Relaxed crystal structures

NbWC2 (P63/mmc), relaxed in r2SCAN:
{"group": "P6_3/mmc", "cell": {"a": 3.066, "c": 10.551}, "sites": [["Nb", "2a", 0, 0, 0], ["W", "2c", "1/3", "2/3", 0.25], ["C", "4f", "2/3", "1/3", 0.1277]]}

NbWC2 (P63/mmc), relaxed in r2SCAN:
{"group": "P6_3/mmc", "cell": {"a": 3.032, "c": 21.838}, "sites": [["Nb", "2a", 0, 0, 0], ["Nb", "2c", "1/3", "2/3", 0.25], ["W", "4f", "1/3", "2/3", 0.1195], ["C", "4f", "2/3", "1/3", 0.0611], ["C", "4f", "2/3", "1/3", 0.1821]]}

NbVC2 (P63/mmc), relaxed in r2SCAN:
{"group": "P6_3/mmc", "cell": {"a": 3.059, "c": 9.961}, "sites": [["Nb", "2a", 0, 0, 0], ["V", "2c", "1/3", "2/3", 0.25], ["C", "4f", "2/3", "1/3", 0.1316]]}

Nb5MoC6 (Cmcm), relaxed in r2SCAN:
{"group": "Cmcm", "cell": {"a": 9.379, "b": 5.416, "c": 10.435}, "sites": [["Nb", "4a", 0, 0, 0], ["Nb", "8e", 0.333, 0, 0], ["Mo", "4c", 0, 0.3329, 0.25], ["Nb", "8g", 0.3333, 0.3334, 0.25], ["C", "8f", 0, 0.6638, 0.1221], ["C", "16h", 0.3347, 0.6681, 0.1231]]}

Nb4Mo2C5 (C2/m), relaxed in r2SCAN:
{"group": "C2/m", "cell": {"a": 5.474, "b": 9.346, "c": 5.442, "beta": 110.25}, "sites": [["Mo", "4i", 0.2679, 0, 0.727], ["Nb", "8j", 0.2601, 0.1744, 0.2544], ["C", "2d", 0, 0.5, 0.5], ["C", "4g", 0, 0.3365, 0], ["C", "4h", 0, 0.165, 0.5]]}

TaNb5C6 (P63/mcm), relaxed in r2SCAN:
{"group": "P6_3/mcm", "cell": {"a": 5.432, "c": 10.516}, "sites": [["Ta", "2b", 0, 0, 0], ["Nb", "4d", "1/3", "2/3", 0], ["Nb", "6g", 0.6656, 0, 0.25], ["C", "12k", 0.3315, 0, 0.1208]]}

Nb5MoC6 (Cmcm), relaxed in LDA:
{"group": "Cmcm", "cell": {"a": 9.276, "b": 5.356, "c": 10.289}, "sites": [["Nb", "4a", 0, 0, 0], ["Nb", "8e", 0.3326, 0, 0], ["Mo", "4c", 0, 0.3331, 0.25], ["Nb", "8g", 0.3334, 0.3333, 0.25], ["C", "8f", 0, 0.6632, 0.1229], ["C", "16h", 0.335, 0.6683, 0.1239]]}

Nb5MoC6 (Pmma), relaxed in r2SCAN:
{"group": "Pmma", "cell": {"a": 15.699, "b": 3.125, "c": 5.413}, "sites": [["Mo", "2e", 0.25, 0, 0.0011], ["Nb", "2f", 0.25, 0.5, 0.5013], ["Nb", "4i", 0.0818, 0, 0.3319], ["Nb", "4j", 0.0832, 0.5, 0.8334], ["C", "2a", 0, 0, 0], ["C", "2d", 0, 0.5, 0.5], ["C", "4i", 0.1662, 0, 0.6701], ["C", "4j", 0.167, 0.5, 0.1637]]}

Nb5MoC6 (Cmcm), relaxed in r2SCAN:
{"group": "Cmcm", "cell": {"a": 3.126, "b": 16.233, "c": 10.445}, "sites": [["Nb", "4a", 0, 0, 0], ["Nb", "8f", 0, 0.3334, 0.0008], ["Mo", "4c", 0, 0.1111, 0.25], ["Nb", "4c", 0, 0.4455, 0.25], ["Nb", "4c", 0, 0.777, 0.25], ["C", "8f", 0, 0.2208, 0.1233], ["C", "8f", 0, 0.557, 0.124], ["C", "8f", 0, 0.8892, 0.1214]]}

Nb10Mo2C11 (Cm), relaxed in r2SCAN:
{"group": "Cm", "cell": {"a": 5.428, "b": 9.364, "c": 10.422, "beta": 90.41}, "sites": [["Nb", "2a", 0.01, 0, -0.004], ["Nb", "2a", -0.0178, 0, 0.4976], ["Nb", "4b", -0.0268, 0.3213, -0.0025], ["Nb", "4b", -0.0181, 0.3337, 0.4966], ["Mo", "2a", 0.2934, 0, 0.2552], ["Mo", "2a", 0.6526, 0, 0.7557], ["Nb", "4b", 0.3212, 0.3302, 0.2527], ["Nb", "4b", 0.6515, 0.3335, 0.7488], ["C", "2a", 0.6433, 0, 0.3638], ["C", "2a", 0.3193, 0, 0.622], ["C", "2a", 0.3258, 0, 0.879], ["C", "4b", 0.6541, 0.3351, 0.1235], ["C", "4b", 0.6481, 0.3315, 0.3783], ["C", "4b", 0.3149, 0.3351, 0.623], ["C", "4b", 0.3164, 0.3357, 0.8784]]}

Ta4Nb12C15 (P3m1), relaxed in r2SCAN:
{"group": "P3m1", "cell": {"a": 6.263, "c": 10.493}, "sites": [["Ta", "1a", 0, 0, 0], ["Nb", "3d", 0.5037, 0.4963, -0.0074], ["Nb", "1c", "2/3", "1/3", 0.2436], ["Nb", "3d", 0.1648, 0.8352, 0.2497], ["Nb", "1a", 0, 0, 0.498], ["Ta", "3d", 0.4998, 0.5002, 0.4948], ["Nb", "1b", "1/3", "2/3", 0.7486], ["Nb", "3d", 0.8331, 0.1669, 0.7475], ["C", "3d", 0.834, 0.166, 0.1172], ["C", "1b", "1/3", "2/3", 0.3695], ["C", "3d", 0.8337, 0.1663, 0.3759], ["C", "1c", "2/3", "1/3", 0.6156], ["C", "3d", 0.1682, 0.8318, 0.6172], ["C", "1c", "2/3", "1/3", 0.8781], ["C", "3d", 0.1655, 0.8345, 0.8761]]}

Ta3Nb4C7 (P63/m), relaxed in r2SCAN:
{"group": "P6_3/m", "cell": {"a": 8.284, "c": 10.518}, "sites": [["Nb", "2b", 0, 0, 0], ["Ta", "12i", 0.4282, 0.2854, 0], ["Nb", "2c", "1/3", "2/3", 0.25], ["Nb", "6h", 0.1903, 0.2379, 0.25], ["Nb", "6h", 0.4769, 0.0953, 0.25], ["C", "4f", "2/3", "1/3", 0.1197], ["C", "12i", 0.8086, 0.7607, 0.1204], ["C", "12i", 0.5239, 0.9047, 0.1198]]}
